Relaxed point defects in MgCd7O8 (P3m1)

Each is one defect in a periodic cell, named by the atoms that it adds and removes. Nearby atoms may have rearranged, and its site needn't be the most stable one. Unless it was free, the lattice is the bulk crystal's, which may come from another functional.

One O vacancy (Cd42Mg6O47, charge +2), relaxed in r2SCAN:
95
Lattice="0 0 -11.1938 0 -12.4427 0 -10.7757 -6.2214 0" pbc="T T T"
O -7.178 -12.44 -9.254
O -3.597 -6.218 -9.254
O 0.001 -0.007 -9.252
O -8.938 -15.576 -8.961
O -3.599 -12.408 -9.046
O -5.365 -9.353 -9.048
O -1.835 -9.354 -8.957
O -9.012 -9.342 -9.047
O -7.176 -6.188 -9.046
O 0 -6.176 -8.962
O -5.41 -3.132 -9.048
O -1.763 -3.12 -9.046
Cd -10.774 -14.517 -8.895
Cd -7.185 -8.293 -8.516
Cd -3.59 -2.072 -8.516
Cd -7.149 -14.445 -8.433
Cd -1.75 -11.469 -8.434
Cd -8.902 -11.413 -8.435
Cd -5.434 -11.43 -8.417
Cd -3.626 -8.223 -8.433
Cd -9.025 -5.247 -8.432
Cd -5.341 -5.209 -8.417
Cd -1.874 -5.192 -8.434
Cd 0.001 -2.021 -8.412
O -7.184 -8.295 -6.298
O -3.591 -2.074 -6.298
O -9.137 -17.709 -6.196
O -7.194 -14.341 -6.197
O -8.831 -11.504 -6.198
O -5.54 -11.495 -6.193
O -1.639 -11.487 -6.197
O -3.581 -8.12 -6.197
O -5.234 -5.273 -6.194
O -1.944 -5.283 -6.198
O 0.001 -1.898 -6.19
Cd -3.617 -12.447 -5.666
Cd -5.402 -9.352 -5.668
Cd -8.988 -9.311 -5.668
Cd -7.157 -6.225 -5.666
Cd -5.373 -3.131 -5.668
Cd -1.786 -3.089 -5.668
Cd -8.672 -15.732 -5.555
Mg -7.182 -12.443 -5.597
Cd -2.104 -9.511 -5.556
Mg -3.593 -6.222 -5.597
Cd 0 -5.868 -5.556
Mg -0.001 -0.003 -5.596
O -7.19 -12.447 -3.651
O -3.585 -6.226 -3.65
O -0.001 -12.433 -3.649
O -5.424 -15.555 -3.459
O -3.575 -12.408 -3.458
O -9.001 -9.364 -3.459
O -5.351 -9.333 -3.46
O -7.2 -6.186 -3.458
O -1.775 -3.143 -3.46
O -9 -15.541 -3.421
O -1.777 -9.321 -3.423
O 0 -6.247 -3.421
Cd -7.185 -8.294 -2.861
Cd -3.59 -2.073 -2.861
Cd -7.176 -14.446 -2.791
Cd -8.916 -11.435 -2.792
Cd -5.43 -11.428 -2.841
Cd -1.74 -11.444 -2.789
Cd -3.6 -8.225 -2.791
Cd -9.036 -5.223 -2.79
Cd -5.345 -5.207 -2.841
Cd -1.859 -5.214 -2.792
Cd 0 -2.024 -2.84
Cd -0.001 -8.297 -2.664
O -7.184 -8.3 -0.655
O -3.588 -2.078 -0.655
O -7.179 -14.35 -0.582
O -8.831 -11.49 -0.583
O -5.542 -11.498 -0.625
O -1.651 -11.497 -0.579
O -3.595 -8.128 -0.581
O -9.123 -5.277 -0.581
O -5.233 -5.277 -0.625
O -1.943 -5.269 -0.583
O 0.001 -1.898 -0.624
O -10.774 -14.522 -0.418
Cd -3.613 -12.419 -0.071
Cd -5.373 -9.367 -0.072
Cd -9.015 -9.331 -0.072
Cd -7.161 -6.198 -0.071
Cd -5.4 -3.145 -0.073
Cd -1.758 -3.111 -0.071
Cd -8.876 -15.616 -0.039
Mg -7.177 -12.441 -0.014
Cd -1.896 -9.393 -0.037
Mg -3.598 -6.22 -0.014
Cd 0.001 -6.109 -0.041
Mg 0.001 -0.01 -0.012

One interstitial O atom (Cd42Mg6O49, charge -1, atomic moments summing to 0.9 μB), loosely relaxed in r2SCAN:
97
Lattice="0 0 -11.1938 0 -12.4427 0 -10.7757 -6.2214 0" pbc="T T T"
Mg -7.041 -12.512 -11.172
Mg -0.008 -12.288 -11.161
Mg -3.737 -6.284 -11.168
O -7.098 -12.486 -9.218
O -0.004 -12.33 -9.204
O -3.684 -6.265 -9.214
O -9.022 -9.345 -9.09
O -0.003 -6.182 -9.067
O -1.753 -3.128 -9.103
O -8.933 -15.537 -9.033
O -3.568 -12.412 -9.027
O -5.38 -9.369 -9.029
O -1.845 -9.316 -9.033
O -7.213 -6.188 -9.028
O -5.399 -3.144 -9.028
Cd -8.894 -11.445 -8.53
Cd -7.211 -8.305 -8.507
Cd -0.001 -8.28 -8.508
Cd -1.888 -5.223 -8.528
Cd -3.56 -2.088 -8.511
Cd -0.004 -1.966 -8.522
Cd -9.017 -17.609 -8.357
Cd -7.153 -14.48 -8.356
Cd -5.399 -11.44 -8.355
Cd -1.766 -11.387 -8.355
Cd -3.627 -8.26 -8.358
Cd -5.383 -5.215 -8.354
O -8.825 -11.494 -6.296
O -7.178 -8.292 -6.29
O 0 -8.321 -6.294
O -1.952 -5.272 -6.293
O -3.593 -2.074 -6.292
O -0.001 -1.896 -6.285
O -7.181 -14.341 -6.136
O -5.539 -11.495 -6.136
O -1.65 -11.493 -6.138
O -3.595 -8.122 -6.139
O -9.128 -5.271 -6.14
O -5.24 -5.272 -6.135
Cd 0 -6.183 -5.762
Cd -9.024 -9.358 -5.729
Cd -1.75 -3.138 -5.719
Cd -8.965 -15.559 -5.628
Mg -7.222 -12.421 -5.592
Cd -3.591 -12.437 -5.631
Cd -5.382 -9.34 -5.631
Cd -1.811 -9.337 -5.628
Cd -7.187 -6.213 -5.628
Mg -3.558 -6.201 -5.593
Cd -5.392 -3.116 -5.632
Mg -0.001 -0.036 -5.594
O -10.771 -12.496 -3.578
O -7.28 -12.389 -3.628
O -3.507 -6.172 -3.631
O -0.002 -0.087 -3.636
O -8.946 -9.326 -3.541
O -1.822 -3.105 -3.529
O -8.956 -15.59 -3.415
O -5.425 -15.546 -3.419
O -3.619 -12.412 -3.418
O -1.822 -9.368 -3.414
O -5.351 -9.329 -3.418
O -7.161 -6.187 -3.415
Cd -0.001 -8.304 -2.85
Cd -7.203 -14.426 -2.827
Cd -1.733 -11.471 -2.827
Cd -5.478 -11.429 -2.829
Cd -7.185 -8.293 -2.841
Cd -3.575 -8.204 -2.825
Cd -9.048 -5.248 -2.825
Cd -5.3 -5.205 -2.829
Cd -3.588 -2.075 -2.839
Cd -9.035 -11.395 -2.736
Cd -10.769 -8.34 -2.734
Cd -1.74 -5.181 -2.741
O -10.75 -10.449 -1.528
O -9.138 -17.618 -0.603
O -7.095 -14.384 -0.605
O -5.445 -11.54 -0.608
O -1.648 -11.392 -0.605
O -7.24 -8.329 -0.625
O -3.681 -8.157 -0.603
O 0.001 -8.246 -0.631
O -5.335 -5.316 -0.607
O -3.528 -2.112 -0.623
O -8.654 -11.581 -0.496
O -2.126 -5.354 -0.497
O -0.009 -1.702 -0.494
Cd -8.921 -15.49 -0.066
Cd -3.505 -12.439 -0.06
Cd -9.114 -9.392 -0.131
Cd -5.42 -9.406 -0.062
Cd -1.855 -9.265 -0.066
Cd -7.274 -6.213 -0.061
Cd -0.006 -6.11 -0.102
Cd -5.351 -3.183 -0.062
Cd -1.648 -3.187 -0.147

One interstitial Mg atom (Cd42Mg7O48, charge +2), loosely relaxed in r2SCAN:
97
Lattice="0 0 -11.1938 0 -12.4427 0 -10.7757 -6.2214 0" pbc="T T T"
Cd -3.643 -12.422 -11.179
Cd -7.156 -6.2 -11.171
Cd -0.011 -6.165 -11.168
Cd -8.947 -15.571 -11.072
Mg -0.01 -12.436 -11.13
Cd -1.853 -9.34 -11.043
O -7.175 -12.406 -9.31
O -3.618 -6.18 -9.316
O -0.005 -0.025 -9.167
O -9.012 -9.389 -9.093
O -5.439 -9.362 -9.139
O -1.784 -3.169 -9.087
O -5.356 -3.134 -9.134
O -3.59 -12.403 -8.957
O -0.009 -6.261 -8.943
O -7.203 -6.184 -8.948
O -8.911 -15.554 -8.83
O -1.883 -9.323 -8.787
Cd -7.055 -14.408 -8.534
Cd -7.228 -8.316 -8.474
Cd -3.754 -8.177 -8.537
Cd -3.567 -2.091 -8.473
Cd -0.009 -2.104 -8.464
Cd -8.926 -11.455 -8.427
Cd -5.454 -11.405 -8.405
Cd -5.339 -5.179 -8.41
Cd -1.867 -5.237 -8.425
Cd -10.772 -14.549 -8.325
Cd -1.741 -11.465 -8.341
Cd -9.05 -5.236 -8.329
O -6.961 -14.245 -6.296
O -7.3 -8.26 -6.254
O -3.836 -8.021 -6.295
O -3.487 -2.03 -6.252
O -8.854 -11.6 -6.2
O -5.491 -11.436 -6.173
O -1.937 -5.382 -6.198
O -5.294 -5.21 -6.177
O -0.007 -2.045 -6.23
O -9.278 -17.598 -6.059
O -1.504 -11.373 -6.065
Cd -2.153 -9.22 -5.963
O -0.001 -8.596 -6.044
Cd -8.626 -15.45 -5.903
Cd -3.532 -12.367 -5.664
Cd -0.006 -6.361 -5.656
Cd -7.248 -6.153 -5.674
Cd -1.77 -3.248 -5.651
Mg -0.006 -0.221 -5.673
Mg -7.135 -12.406 -5.611
Cd -9.022 -9.468 -5.646
Cd -5.502 -9.308 -5.606
Mg -3.658 -6.185 -5.608
Cd -5.284 -3.082 -5.612
Mg -0.022 -10.296 -4.698
O -7.246 -12.503 -3.658
O -0.017 -12.204 -3.722
O -1.601 -9.462 -3.652
O -3.555 -6.282 -3.655
O -9.208 -15.686 -3.639
O -3.603 -12.425 -3.461
O -7.19 -6.205 -3.47
O -0.01 -6.199 -3.453
O -5.506 -15.577 -3.405
O -5.298 -9.356 -3.397
O -9.029 -9.281 -3.433
O -1.775 -3.06 -3.438
Cd -7.371 -14.549 -2.869
Cd -3.652 -14.525 -2.866
Cd -5.481 -11.483 -2.858
Cd -7.15 -8.302 -2.864
Cd -3.428 -8.332 -2.874
Cd -5.319 -5.259 -2.856
Cd -0.016 -1.893 -2.856
Cd -8.956 -11.39 -2.841
Cd -1.84 -5.169 -2.844
Cd -8.936 -5.253 -2.659
Cd -1.865 -11.46 -2.647
Cd -0.022 -8.191 -2.646
O -3.596 -14.495 -0.661
O -7.2 -8.271 -0.66
O -7.254 -14.375 -0.647
O -8.872 -11.499 -0.626
O -5.546 -11.517 -0.645
O -3.54 -8.155 -0.646
O -5.254 -5.294 -0.643
O -1.925 -5.277 -0.629
O -0.014 -1.849 -0.639
O -9.127 -17.694 -0.487
O -1.669 -11.462 -0.474
O -0.015 -8.323 -0.484
Cd -5.369 -9.361 -0.169
Cd -5.428 -3.138 -0.162
Mg -7.209 -12.443 -0.073
Cd -9.029 -9.341 -0.118
Mg -3.588 -6.222 -0.079
Cd -1.77 -3.123 -0.113

O in place of one Mg atom (Cd42Mg5O49, charge -2), loosely relaxed in r2SCAN:
96
Lattice="0 0 -11.1938 0 -12.4427 0 -10.7757 -6.2214 0" pbc="T T T"
Mg -7.186 -12.454 -11.18
Mg -3.572 -6.246 -11.186
Cd -1.758 -9.143 -11.084
O -1.142 -11.287 -10.972
O -7.152 -12.433 -9.229
O -3.597 -6.234 -9.237
O -8.955 -15.537 -9.063
O -8.969 -9.386 -9.064
O -5.344 -9.376 -9.051
O -3.636 -12.454 -9.014
O -10.745 -12.407 -9.031
O -7.115 -6.214 -9.038
O -1.8 -3.168 -9.048
O -5.411 -3.142 -9.039
O -1.844 -9.221 -8.84
Cd -1.724 -11.417 -8.643
Cd -7.17 -8.317 -8.507
Cd -8.929 -5.176 -8.455
Cd -10.731 -14.491 -8.395
Cd -7.171 -14.462 -8.443
Cd -8.903 -11.446 -8.394
Cd -10.77 -8.351 -8.446
Cd -1.834 -5.252 -8.426
Cd -5.31 -5.204 -8.378
Cd -3.59 -2.105 -8.444
Cd -5.428 -11.427 -8.346
Cd -3.671 -8.206 -8.317
O -10.715 -6.263 -8.134
O -7.127 -8.341 -6.297
O -10.745 -14.472 -6.193
O -7.153 -14.333 -6.229
O -8.804 -11.527 -6.187
O -1.737 -11.453 -6.24
O -10.765 -8.288 -6.152
O -5.192 -5.268 -6.17
O -1.949 -5.312 -6.212
O -8.981 -5.209 -6.158
O -3.624 -2.108 -6.241
O -5.547 -11.498 -6.142
O -3.622 -8.109 -6.112
Mg -10.753 -6.238 -6.006
Cd -8.921 -15.547 -5.652
Cd -3.574 -12.431 -5.688
Cd -8.951 -9.369 -5.664
Cd -1.811 -9.353 -5.74
Cd -7.134 -6.241 -5.683
Cd -1.795 -3.164 -5.667
Cd -5.443 -15.583 -5.624
Mg -7.176 -12.469 -5.583
Cd -10.769 -12.369 -5.627
Cd -5.346 -9.371 -5.575
Mg -3.574 -6.222 -5.554
O -10.737 -6.245 -3.918
O -7.18 -12.487 -3.637
O -3.559 -6.226 -3.608
O -8.965 -15.546 -3.457
O -3.578 -12.449 -3.463
O -8.925 -9.358 -3.465
O -1.785 -9.357 -3.506
O -7.132 -6.262 -3.488
O -1.804 -3.132 -3.468
O -5.436 -15.58 -3.417
O -10.77 -12.382 -3.422
O -5.323 -9.366 -3.368
Cd -1.65 -11.484 -2.996
Cd -0.005 -8.284 -2.891
Cd -10.753 -8.203 -2.943
Cd -9.043 -5.263 -2.946
Cd -3.6 -2.089 -2.856
Cd -5.413 -11.479 -2.832
Cd -8.909 -11.424 -2.805
Cd -7.152 -8.309 -2.797
Cd -3.518 -8.266 -2.806
Cd -5.349 -5.237 -2.812
Cd -1.83 -5.179 -2.758
Cd -7.214 -14.494 -2.741
O -2.218 -11.315 -0.853
O -8.643 -5.056 -0.85
O -10.767 -8.567 -0.822
O -10.754 -14.407 -0.685
O -8.783 -11.531 -0.604
O -5.596 -11.511 -0.625
O -7.08 -8.364 -0.59
O -3.563 -8.118 -0.59
O -5.157 -5.309 -0.614
O -1.944 -5.331 -0.559
O -3.67 -2.187 -0.647
O -7.165 -14.328 -0.542
Cd -9.016 -15.572 -0.101
Cd -10.737 -12.319 -0.063
Cd -8.953 -9.362 -0.097
Cd -5.245 -9.424 -0.078
Cd -7.104 -6.251 -0.071
Cd -5.51 -3.229 -0.069
Cd -1.797 -3.145 -0.083
Cd -3.776 -12.574 -0.007

O in place of one Mg atom (Cd42Mg5O49, charge -1, atomic moments summing to 0.9 μB), relaxed in r2SCAN:
96
Lattice="0 0 -11.1938 0 -12.4427 0 -10.7757 -6.2214 0" pbc="T T T"
Cd -3.822 -12.631 -11.181
Cd -1.766 -9.019 -11.156
O -1.084 -11.303 -11.103
O -7.155 -12.439 -9.25
O -3.58 -6.251 -9.254
O -8.954 -15.538 -9.06
O -8.966 -9.383 -9.057
O -10.752 -12.419 -9.033
O -3.609 -12.432 -9.015
O -5.344 -9.374 -9.013
O -1.839 -9.277 -8.982
O -7.121 -6.217 -9.041
O -1.803 -3.171 -9.048
O -5.401 -3.131 -9.035
Cd -10.772 -8.321 -8.492
Cd -7.181 -8.309 -8.471
Cd -8.945 -5.187 -8.474
Cd -10.741 -14.506 -8.417
Cd -7.171 -14.462 -8.437
Cd -8.906 -11.449 -8.4
Cd -5.447 -11.439 -8.355
Cd -1.802 -11.382 -8.409
Cd -5.304 -5.212 -8.404
Cd -1.834 -5.248 -8.413
Cd -3.58 -2.104 -8.429
Cd -3.641 -8.217 -8.335
O -10.769 -6.223 -8.123
O -7.145 -8.335 -6.266
O -10.744 -14.477 -6.218
O -7.154 -14.336 -6.225
O -8.796 -11.522 -6.194
O -5.544 -11.509 -6.153
O -10.764 -8.29 -6.202
O -5.193 -5.278 -6.198
O -1.941 -5.315 -6.204
O -8.974 -5.209 -6.184
O -3.609 -2.117 -6.229
O -1.738 -11.43 -6.053
O -3.612 -8.111 -6.133
Mg -10.72 -6.257 -6.001
Cd -8.918 -15.557 -5.654
Cd -3.622 -12.465 -5.65
Cd -1.804 -9.279 -5.666
Cd -7.133 -6.229 -5.668
Cd -1.769 -3.166 -5.653
Mg -7.178 -12.471 -5.588
Cd -10.754 -12.367 -5.645
Cd -8.972 -9.368 -5.646
Cd -5.353 -9.373 -5.617
Mg -3.577 -6.215 -5.572
Cd -5.445 -3.158 -5.65
O -10.671 -6.29 -3.924
O -7.177 -12.484 -3.644
O -3.569 -6.21 -3.629
O -8.96 -15.57 -3.451
O -7.132 -6.246 -3.468
O -10.761 -12.386 -3.437
O -3.573 -12.446 -3.408
O -5.342 -9.375 -3.411
O -8.96 -9.348 -3.441
O -1.786 -9.31 -3.419
O -5.424 -3.131 -3.441
O -1.772 -3.124 -3.448
Cd -1.641 -11.463 -3.266
Cd -10.736 -14.487 -2.87
Cd -9.037 -5.271 -2.89
Cd -3.588 -2.109 -2.862
Cd -7.2 -14.496 -2.774
Cd -5.427 -11.468 -2.833
Cd -8.906 -11.42 -2.817
Cd -7.163 -8.308 -2.824
Cd -10.754 -8.188 -2.845
Cd -3.583 -8.238 -2.835
Cd -5.345 -5.218 -2.812
Cd -1.824 -5.191 -2.789
O -2.017 -11.528 -0.869
O -8.788 -5.121 -0.759
O -10.714 -14.413 -0.658
O -3.657 -2.207 -0.651
O -0.02 -2.216 -0.701
O -7.144 -14.317 -0.572
O -8.777 -11.502 -0.613
O -5.563 -11.504 -0.616
O -7.101 -8.357 -0.617
O -3.611 -8.129 -0.611
O -1.943 -5.368 -0.587
O -5.187 -5.312 -0.612
Cd -8.954 -15.571 -0.092
Cd -10.719 -12.3 -0.057
Cd -8.975 -9.334 -0.092
Cd -7.144 -6.249 -0.076
Cd -5.507 -3.232 -0.06
Cd -1.795 -3.193 -0.079
Mg -7.184 -12.444 -0.004
Cd -5.303 -9.408 -0.034
Mg -3.593 -6.244 -0.007

O in place of one Mg atom (Cd42Mg5O49, charge +1, atomic moments summing to 0.9 μB), loosely relaxed in r2SCAN:
96
Lattice="0 0 -11.1938 0 -12.4427 0 -10.7757 -6.2214 0" pbc="T T T"
Cd -8.8 -9.373 -11.174
Cd -1.971 -3.151 -11.175
O -0.001 -0.424 -10.98
O 0.001 -0.302 -9.535
O -7.197 -12.464 -9.26
O -3.58 -6.243 -9.26
O -5.343 -9.373 -9.07
O -5.433 -3.151 -9.07
O -8.994 -15.581 -9.044
O -3.614 -12.489 -9.015
O -8.949 -9.378 -8.994
O -1.783 -9.36 -9.044
O -7.162 -6.269 -9.013
O -0.001 -6.168 -9.015
O -1.827 -3.156 -8.994
Cd -1.782 -11.456 -8.584
Cd -8.994 -5.234 -8.583
Cd -7.196 -14.484 -8.432
Cd -8.912 -11.48 -8.354
Cd -5.453 -11.449 -8.427
Cd -7.124 -8.343 -8.367
Cd -3.581 -8.263 -8.431
Cd -0.001 -8.268 -8.442
Cd -1.866 -5.257 -8.355
Cd -5.322 -5.227 -8.427
Cd -3.652 -2.12 -8.369
Cd 0 -2.258 -8.311
O -1.61 -11.539 -6.373
O -9.165 -5.317 -6.372
O -7.197 -14.36 -6.217
O -5.532 -11.507 -6.214
O -7.185 -8.325 -6.166
O 0.001 -8.306 -6.241
O -3.579 -8.138 -6.216
O -5.243 -5.285 -6.214
O -3.589 -2.103 -6.168
O -8.832 -11.487 -6.144
O -1.943 -5.266 -6.145
O 0.001 -1.935 -6.145
Cd -8.957 -15.629 -5.721
Cd -3.561 -12.397 -5.714
Cd -1.818 -9.408 -5.721
Cd -7.214 -6.176 -5.715
Mg -7.175 -12.461 -5.608
Cd -5.327 -9.374 -5.647
Mg -3.601 -6.239 -5.608
Cd 0 -6.213 -5.633
Cd -5.448 -3.151 -5.648
Mg 0 0 -5.644
Cd -8.993 -9.369 -5.547
Cd -1.782 -3.148 -5.548
O -7.181 -12.435 -3.657
O 0 -12.391 -3.672
O -3.595 -6.213 -3.657
O -8.976 -15.585 -3.515
O -3.561 -12.396 -3.507
O -1.801 -9.363 -3.515
O -7.215 -6.175 -3.508
O -5.433 -15.572 -3.438
O -5.344 -9.35 -3.438
O -0.001 -6.171 -3.423
O -9.029 -9.301 -3.302
O -1.747 -3.079 -3.303
Cd -7.226 -14.47 -2.855
Cd -3.638 -14.48 -2.904
Cd -7.138 -8.259 -2.905
Cd 0 -8.296 -2.916
Cd -3.551 -8.248 -2.856
Cd -9.031 -17.641 -2.759
Cd -8.919 -11.439 -2.813
Cd -5.41 -11.448 -2.839
Cd -1.745 -11.419 -2.759
Cd -5.366 -5.226 -2.839
Cd -1.857 -5.217 -2.812
Cd 0 -1.929 -2.837
O -3.651 -14.494 -0.688
O -7.122 -8.272 -0.689
O 0.001 -8.214 -0.696
O -7.187 -14.283 -0.642
O -8.854 -11.45 -0.59
O -5.621 -11.445 -0.628
O -1.998 -11.307 -0.624
O -3.588 -8.061 -0.643
O -5.154 -5.224 -0.628
O -1.921 -5.229 -0.589
O -8.774 -5.087 -0.625
O 0.001 -1.785 -0.189
Cd -5.487 -15.559 -0.104
Cd -8.969 -15.464 -0.076
Cd -5.287 -9.338 -0.104
Cd -1.807 -9.241 -0.075
Mg -7.215 -12.419 -0.023
Cd -3.735 -12.423 -0.043
Cd -7.039 -6.203 -0.041
Mg -3.56 -6.197 -0.022
Cd 0 -6.143 -0.04

O in place of one Cd atom (Cd41Mg6O49, charge +2), loosely relaxed in r2SCAN:
96
Lattice="0 0 -11.1938 0 -12.4427 0 -10.7757 -6.2214 0" pbc="T T T"
Mg -3.587 -6.22 -11.179
Cd -10.77 -12.43 -11.134
Cd -1.807 -9.339 -11.134
O -7.166 -12.529 -9.281
O -10.695 -6.19 -9.279
O -3.569 -6.231 -9.228
O -5.451 -15.56 -9.076
O -7.211 -6.158 -9.076
O -8.91 -15.595 -9.045
O -3.599 -12.443 -9.034
O -5.356 -9.351 -9.041
O -8.986 -9.323 -9.037
O -1.761 -3.128 -9.042
O -10.734 -12.497 -8.874
O -1.726 -9.335 -8.875
Cd -1.731 -11.496 -8.475
Cd -8.862 -11.414 -8.479
Cd -7.163 -8.253 -8.485
Cd -5.341 -5.211 -8.467
Cd -3.613 -2.112 -8.485
Cd -10.667 -14.576 -8.355
Cd -5.453 -11.451 -8.437
Cd -3.581 -8.252 -8.42
Cd -10.768 -8.211 -8.439
Cd -1.824 -5.214 -8.418
Cd -9.012 -17.629 -8.274
Cd -7.198 -14.488 -8.278
O -7.131 -8.255 -6.265
O -3.597 -2.148 -6.266
O -1.666 -11.552 -6.246
O -8.781 -11.449 -6.248
O -5.491 -11.422 -6.209
O -3.47 -8.151 -6.19
O -1.852 -5.357 -6.188
O -5.161 -5.318 -6.227
O -0.036 -1.97 -6.212
O -6.993 -14.223 -6.148
O -9.141 -5.505 -6.144
O -10.454 -14.698 -5.745
Cd -3.625 -12.478 -5.691
Cd -8.968 -9.293 -5.694
Cd -5.307 -9.3 -5.669
Cd -7.131 -6.139 -5.685
Cd -5.435 -3.199 -5.688
Cd -1.781 -3.194 -5.663
Cd -10.657 -12.305 -5.621
Mg -7.137 -12.344 -5.606
Cd -1.86 -9.497 -5.625
Mg -3.523 -6.259 -5.596
Mg -0.068 -0.084 -5.603
O -9.295 -15.38 -5.369
O -9.191 -15.427 -3.94
O -7.236 -12.373 -3.655
O -0.094 -12.426 -3.651
O -3.557 -6.238 -3.639
O -5.469 -15.597 -3.455
O -3.627 -12.43 -3.465
O -9.014 -9.314 -3.469
O -7.185 -6.13 -3.453
O -10.76 -12.369 -3.427
O -1.861 -9.378 -3.431
O -5.386 -9.309 -3.447
O -1.814 -3.124 -3.443
Cd -9.073 -17.655 -3.006
Cd -7.21 -14.424 -3.011
Cd -3.647 -14.53 -2.875
Cd -7.205 -8.244 -2.88
Cd -5.444 -11.402 -2.836
Cd -3.62 -8.24 -2.761
Cd -0.18 -8.194 -2.805
Cd -5.307 -5.229 -2.803
Cd -1.849 -5.19 -2.76
Cd -0.03 -2.022 -2.838
Cd -1.82 -11.455 -2.735
Cd -8.939 -11.365 -2.734
O -9.147 -17.658 -0.785
O -7.241 -14.355 -0.786
O -7.186 -8.266 -0.663
O -3.617 -2.088 -0.657
O -10.767 -14.522 -0.641
O -5.559 -11.495 -0.618
O -5.233 -5.272 -0.586
O -0.008 -1.876 -0.618
O -8.858 -11.484 -0.521
O -1.669 -11.468 -0.522
O -3.565 -8.14 -0.541
O -1.911 -5.284 -0.539
Cd -8.931 -15.58 -0.063
Cd -5.477 -15.554 -0.104
Cd -3.628 -12.426 -0.06
Cd -9.013 -9.309 -0.064
Cd -5.38 -9.349 -0.07
Cd -7.226 -6.143 -0.106
Cd -1.773 -3.108 -0.072
Mg -10.748 -18.629 -0.043
Mg -7.195 -12.483 -0.045

O in place of one Cd atom (Cd41Mg6O49, charge -2), loosely relaxed in r2SCAN:
96
Lattice="0 0 -11.1938 0 -12.4427 0 -10.7757 -6.2214 0" pbc="T T T"
Cd -9.027 -9.33 -11.186
Cd -5.349 -9.306 -11.17
Mg -3.583 -6.213 -11.171
O -8.944 -15.5 -9.355
O -7.2 -12.399 -9.266
O -0.033 -12.429 -9.291
O -3.565 -6.222 -9.224
O -7.187 -6.138 -9.122
O -5.444 -15.546 -9.024
O -10.749 -12.412 -9.02
O -3.622 -12.409 -9.015
O -9.01 -9.291 -8.97
O -5.374 -9.297 -8.956
O -1.786 -9.345 -9.021
O -1.808 -3.108 -9.012
Cd -9.033 -17.517 -8.601
Cd -5.344 -5.201 -8.456
Cd -10.678 -14.551 -8.419
Cd -7.294 -14.461 -8.395
Cd -3.642 -14.51 -8.397
Cd -8.921 -11.401 -8.396
Cd -5.473 -11.42 -8.39
Cd -1.757 -11.435 -8.399
Cd -7.196 -8.193 -8.432
Cd -3.546 -8.238 -8.38
Cd -1.813 -5.209 -8.396
Cd -0.036 -1.971 -8.399
O -9.403 -5.664 -6.53
O -6.884 -14.073 -6.34
O -0.023 -8.273 -6.276
O -1.788 -11.526 -6.183
O -8.808 -11.376 -6.182
O -5.536 -11.325 -6.179
O -7.166 -8.198 -6.214
O -3.55 -8.096 -6.172
O -1.879 -5.297 -6.187
O -5.115 -5.249 -6.238
O -3.582 -2.091 -6.194
O -0.102 -1.974 -6.183
Cd -5.516 -15.569 -5.735
Cd -10.68 -12.457 -5.696
Cd -1.749 -9.361 -5.696
Cd -9.009 -9.238 -5.665
Mg -0.205 -12.535 -5.6
Cd -3.729 -12.436 -5.648
Mg -7.157 -12.324 -5.626
Cd -5.332 -9.237 -5.624
Mg -3.515 -6.212 -5.602
Cd -1.818 -3.199 -5.599
O -8.698 -17.25 -5.498
Cd -6.981 -6.151 -5.506
O -0.091 -12.492 -3.665
O -7.166 -12.357 -3.668
O -3.566 -6.204 -3.645
O -10.757 -12.39 -3.469
O -1.839 -9.342 -3.466
O -5.384 -3.131 -3.501
O -3.627 -12.408 -3.42
O -9.004 -9.32 -3.438
O -5.351 -9.304 -3.402
O -1.78 -3.139 -3.376
O -7.089 -6.231 -3.259
Cd -9.032 -17.629 -3.086
Cd -10.775 -14.512 -2.971
Cd -3.602 -14.508 -2.867
Cd -7.127 -14.403 -2.928
Cd -8.934 -11.415 -2.818
Cd -5.435 -11.385 -2.777
Cd -1.778 -11.412 -2.818
Cd -7.191 -8.328 -2.772
Cd -3.569 -8.214 -2.789
Cd -5.272 -5.159 -2.756
Cd -1.808 -5.234 -2.782
Cd -0.002 -2.026 -2.776
O -8.922 -15.521 -2.734
O -3.61 -14.511 -0.652
O -7.096 -14.243 -0.661
O -0.112 -8.227 -0.707
O -9.182 -5.352 -0.719
O -8.835 -11.45 -0.599
O -1.69 -11.495 -0.602
O -5.53 -11.427 -0.564
O -7.191 -8.306 -0.561
O -3.598 -8.105 -0.572
O -1.945 -5.266 -0.57
O -0.034 -1.93 -0.564
O -5.216 -5.243 -0.541
Cd -8.961 -15.547 -0.412
Cd -7.23 -6.135 -0.172
Mg -0.025 -12.447 -0.053
Cd -5.466 -15.53 -0.036
Cd -10.759 -12.415 -0.033
Mg -7.179 -12.402 -0.014
Cd -3.621 -12.417 -0.037
Cd -1.815 -9.348 -0.038
Cd -1.811 -3.129 -0.032
